Relaxed structures: R-3m Ba2PCl(0001) on R3m MoS2(0001)

4 cells of Ba2PCl(0001) on 9 of MoS2(0001), with [2-1-10] along [1-210]; the film is strained by +2.6% and +2.6% in the plane and −2.1% along its normal. The learned potential PET-MAD placed the film on the substrate, for up to three pairs of terminations. DFT then relaxed up to 6 Å on each side of the interface, with the rest of the substrate held and the rest of the film rigid, and the same atoms of each slab alone.

The interface (24 Ba, 12 Cl, 36 Mo, 12 P and 72 S atoms), relaxed in r2SCAN+rVV10:
156
Lattice="9.5327 0 0 -4.7663 8.2555 0 0 0 60.48" pbc="T T F"
S 1.587 0.926 7.639
S 4.764 0.926 7.639
S 7.942 0.926 7.639
S -0.002 3.678 7.639
S 3.175 3.678 7.639
S 6.353 3.678 7.639
S -1.591 6.43 7.639
S 1.587 6.43 7.639
S 4.764 6.43 7.639
Mo -0.002 0.009 9.193
Mo 3.175 0.009 9.193
Mo 6.353 0.009 9.193
Mo -1.591 2.76 9.193
Mo 1.586 2.76 9.193
Mo 4.764 2.76 9.193
Mo -3.18 5.512 9.193
Mo -0.002 5.512 9.193
Mo 3.175 5.512 9.193
S 1.587 0.927 10.747
S 4.764 0.927 10.747
S 7.942 0.927 10.747
S -0.002 3.679 10.747
S 3.176 3.679 10.747
S 6.353 3.679 10.747
S -1.591 6.431 10.747
S 1.587 6.431 10.747
S 4.764 6.431 10.747
S 0 0 13.782
S 3.178 0 13.782
S 6.355 0 13.782
S -1.589 2.752 13.782
S 1.589 2.752 13.782
S 4.766 2.752 13.782
S -3.178 5.504 13.782
S 0 5.504 13.782
S 3.178 5.504 13.782
Mo 0 1.835 15.336
Mo 3.178 1.835 15.336
Mo 6.355 1.835 15.336
Mo -1.589 4.586 15.336
Mo 1.589 4.586 15.336
Mo 4.766 4.586 15.336
Mo -3.178 7.338 15.336
Mo 0 7.338 15.336
Mo 3.178 7.338 15.336
S 0 0 16.892
S 3.178 0 16.892
S 6.355 0 16.892
S -1.589 2.752 16.892
S 1.589 2.752 16.892
S 4.766 2.752 16.892
S -3.178 5.504 16.892
S 0 5.504 16.892
S 3.178 5.504 16.892
S 0 1.835 19.985
S 3.178 1.835 19.985
S 6.355 1.835 19.985
S -1.589 4.586 19.985
S 1.589 4.586 19.985
S 4.766 4.586 19.985
S -3.178 7.338 19.985
S 0 7.338 19.985
S 3.178 7.338 19.985
Mo 1.589 0.917 21.539
Mo 4.766 0.917 21.539
Mo 7.944 0.917 21.539
Mo 0 3.669 21.539
Mo 3.178 3.669 21.539
Mo 6.355 3.669 21.539
Mo -1.589 6.421 21.539
Mo 1.589 6.421 21.539
Mo 4.766 6.421 21.539
S 0 1.835 23.094
S 3.178 1.835 23.094
S 6.355 1.835 23.094
S -1.589 4.586 23.094
S 1.589 4.586 23.094
S 4.766 4.586 23.094
S -3.178 7.338 23.094
S 0 7.338 23.094
S 3.178 7.338 23.094
S 1.588 0.907 26.115
S 4.775 0.907 26.114
S 7.949 0.91 26.137
S -0.008 3.658 26.123
S 3.181 3.65 26.095
S 6.373 3.658 26.122
S -1.584 6.416 26.116
S 1.583 6.422 26.105
S 4.78 6.422 26.104
Mo 3.182 5.487 27.631
Mo 1.595 2.748 27.659
Mo 4.77 2.748 27.657
Mo 7.948 2.74 27.691
Mo -3.171 5.496 27.666
Mo 0.003 5.497 27.667
Mo -4.76 8.245 27.682
Mo 1.591 8.245 27.681
Mo -1.584 8.252 27.667
S 1.604 0.93 29.209
S 4.76 0.932 29.208
S 7.948 0.9 29.25
S 0.014 3.666 29.235
S 3.182 3.667 29.217
S 6.35 3.666 29.236
S -1.585 6.415 29.232
S 1.613 6.387 29.198
S 4.752 6.385 29.196
Cl -4 7.748 31.897
Cl 0.749 7.735 31.894
Ba 3.144 0.812 33.19
Ba 7.906 0.802 33.185
Ba 0.757 5.042 33.218
Ba 5.534 5.048 33.215
P 0.758 2.288 34.864
P 5.526 2.29 34.861
P -1.622 6.33 34.889
P 3.143 6.327 34.883
Ba -1.626 3.605 36.507
Ba 3.141 3.605 36.505
Ba -4.009 7.757 36.477
Ba 0.759 7.757 36.477
Cl 3.143 0.866 38.459
Cl 7.909 0.866 38.459
Cl 0.76 4.993 38.459
Cl 5.526 4.993 38.459
Ba 0.76 2.241 40.457
Ba 5.526 2.241 40.457
Ba -1.623 6.369 40.457
Ba 3.143 6.369 40.457
P -1.623 3.617 42.102
P 3.143 3.617 42.102
P -4.006 7.745 42.102
P 0.76 7.745 42.102
Ba 3.143 0.866 43.746
Ba 7.91 0.866 43.746
Ba 0.76 4.993 43.746
Ba 5.526 4.993 43.746
Cl 0.76 2.241 45.744
Cl 5.526 2.241 45.744
Cl -1.623 6.369 45.744
Cl 3.143 6.369 45.744
Ba -1.624 3.553 47.781
Ba 3.143 3.553 47.781
Ba -4.008 7.802 47.822
Ba 0.758 7.802 47.822
P 0.757 4.998 49.361
P 5.523 4.998 49.361
P 3.141 0.85 49.499
P 7.908 0.85 49.499
Ba -1.625 6.227 51.004
Ba 3.142 6.227 51.004
Ba 0.76 2.393 51.17
Ba 5.526 2.393 51.17
Cl -1.622 3.701 52.818
Cl 3.144 3.701 52.818

The strained slab of R-3m Ba2PCl(0001) alone (24 Ba, 12 Cl and 12 P atoms), relaxed in r2SCAN+rVV10:
48
Lattice="9.5327 0 0 -4.7663 8.2555 0 0 0 34.56" pbc="T T F"
Cl -4.003 7.648 6.626
Cl 0.764 7.648 6.626
Ba 3.147 0.697 8.244
Ba 7.913 0.697 8.244
Ba 0.764 5.117 8.42
Ba 5.531 5.117 8.42
P 0.763 2.244 9.912
P 5.529 2.244 9.912
P -1.619 6.349 10.063
P 3.147 6.349 10.063
Ba -1.621 3.555 11.606
Ba 3.145 3.555 11.606
Ba -4.004 7.786 11.658
Ba 0.763 7.786 11.658
Cl 3.147 0.855 13.637
Cl 7.913 0.855 13.637
Cl 0.764 4.983 13.637
Cl 5.53 4.983 13.637
Ba 0.764 2.231 15.635
Ba 5.53 2.231 15.635
Ba -1.619 6.358 15.635
Ba 3.147 6.358 15.635
P -1.62 3.607 17.28
P 3.147 3.607 17.28
P -4.003 7.734 17.28
P 0.763 7.734 17.28
Ba 3.147 0.855 18.924
Ba 7.913 0.855 18.924
Ba 0.764 4.983 18.924
Ba 5.53 4.983 18.924
Cl 0.764 2.231 20.922
Cl 5.53 2.231 20.922
Cl -1.62 6.359 20.922
Cl 3.147 6.359 20.922
Ba -1.62 3.542 22.959
Ba 3.146 3.542 22.959
Ba -4.005 7.791 23
Ba 0.762 7.791 23
P 0.761 4.987 24.539
P 5.527 4.987 24.539
P 3.145 0.839 24.677
P 7.912 0.839 24.677
Ba -1.621 6.217 26.182
Ba 3.145 6.217 26.182
Ba 0.764 2.383 26.348
Ba 5.53 2.383 26.348
Cl -1.618 3.69 27.996
Cl 3.148 3.69 27.996
